Relaxed structures: In0.375Ga0.625As0.3125Sb0.6875/In0.375Al0.5625Ga0.0625As0.3125Sb0.6875 on In0.625Al0.375As(001)

Each layer is strained to the substrate's lattice, and an alloy is one quasirandom cell.

A superlattice of the two layers (Al14As12Ga16In18Sb36), relaxed in r2SCAN:
96
Lattice="8.3835 0 0 0 8.3835 0 0 0 38.0268" pbc="T T T"
Ga 4.242 4.279 0.711
Ga 8.347 4.254 0.745
Ga 4.236 8.297 0.695
In 8.369 8.342 0.82
Sb 2.102 4.268 2.209
Sb 6.295 4.258 2.332
Sb 2.234 8.299 2.382
Sb 6.174 8.301 2.45
Ga 2.136 6.211 3.929
In 2.082 2.162 3.987
Ga 6.258 6.239 4.012
In 6.341 2.124 4.087
Sb 0.034 6.272 5.477
As 0.053 2.13 5.615
Sb 4.167 6.139 5.573
Sb 4.173 2.209 5.756
In 0.105 0.071 7.19
In 4.092 8.317 7.247
In 0.01 4.142 7.28
Ga 4.182 4.222 7.356
As 2.199 4.189 8.785
As 6.182 4.171 8.778
As 2.095 0.026 8.891
Sb 6.295 0.012 8.871
Ga 2.133 6.268 10.137
Ga 2.205 2.14 10.224
Ga 6.254 6.156 10.213
Ga 6.162 2.216 10.3
Sb 0.025 6.157 11.641
Sb 0.014 2.221 11.682
As 4.162 2.122 11.761
Sb 4.169 6.29 11.775
Ga 4.173 0.12 13.238
Ga 4.154 4.099 13.234
Ga 0.043 4.214 13.335
In 0.001 8.358 13.258
Sb 6.266 4.212 14.778
Sb 2.123 4.206 14.876
Sb 2.174 8.366 14.931
Sb 6.191 8.366 14.888
Ga 6.219 6.252 16.385
Ga 2.153 6.264 16.463
In 6.362 2.136 16.591
In 2.014 2.116 16.679
Sb 8.346 6.207 17.917
Sb 4.221 6.246 18.068
Sb 4.225 2.103 18.31
As 8.343 2.162 18.274
Al 8.315 4.179 19.636
Al 4.234 8.304 19.708
In 8.332 8.349 19.701
Al 4.237 4.24 19.771
Sb 2.057 4.25 21.176
Sb 2.193 8.324 21.299
Sb 6.305 4.23 21.385
Sb 6.175 8.32 21.449
In 2.141 2.139 22.933
Al 6.235 2.09 22.928
In 2.216 6.235 23.089
Al 6.184 6.265 23.077
Sb 8.291 2.05 24.519
Sb 8.304 6.309 24.585
Sb 4.284 2.174 24.671
As 4.313 6.196 24.664
Al 4.322 4.302 26.208
In 8.276 4.159 26.262
In 4.214 8.283 26.28
In 8.38 0.01 26.363
Sb 2.198 4.218 27.772
As 6.177 4.23 27.808
As 2.112 8.353 27.893
As 6.281 8.357 27.903
Al 6.252 2.122 29.112
Ga 2.146 2.031 29.239
Al 6.339 6.27 29.223
Al 2.015 6.356 29.33
Sb 8.352 2.184 30.688
As 8.331 6.21 30.664
Sb 4.243 2.072 30.788
Sb 4.219 6.317 30.792
Al 8.329 4.328 32.242
Al 4.217 4.192 32.316
In 8.297 8.282 32.275
Al 4.256 0.006 32.388
Sb 2.074 4.245 33.772
Sb 6.275 4.237 33.945
Sb 2.148 8.357 33.886
Sb 6.214 8.362 34.111
In 2.074 2.146 35.547
Al 6.283 2.153 35.564
Al 6.148 6.249 35.664
In 2.254 6.258 35.652
Sb 8.312 6.227 37.119
Sb 4.262 2.113 37.244
Sb 8.29 2.177 37.226
As 4.302 6.273 37.284
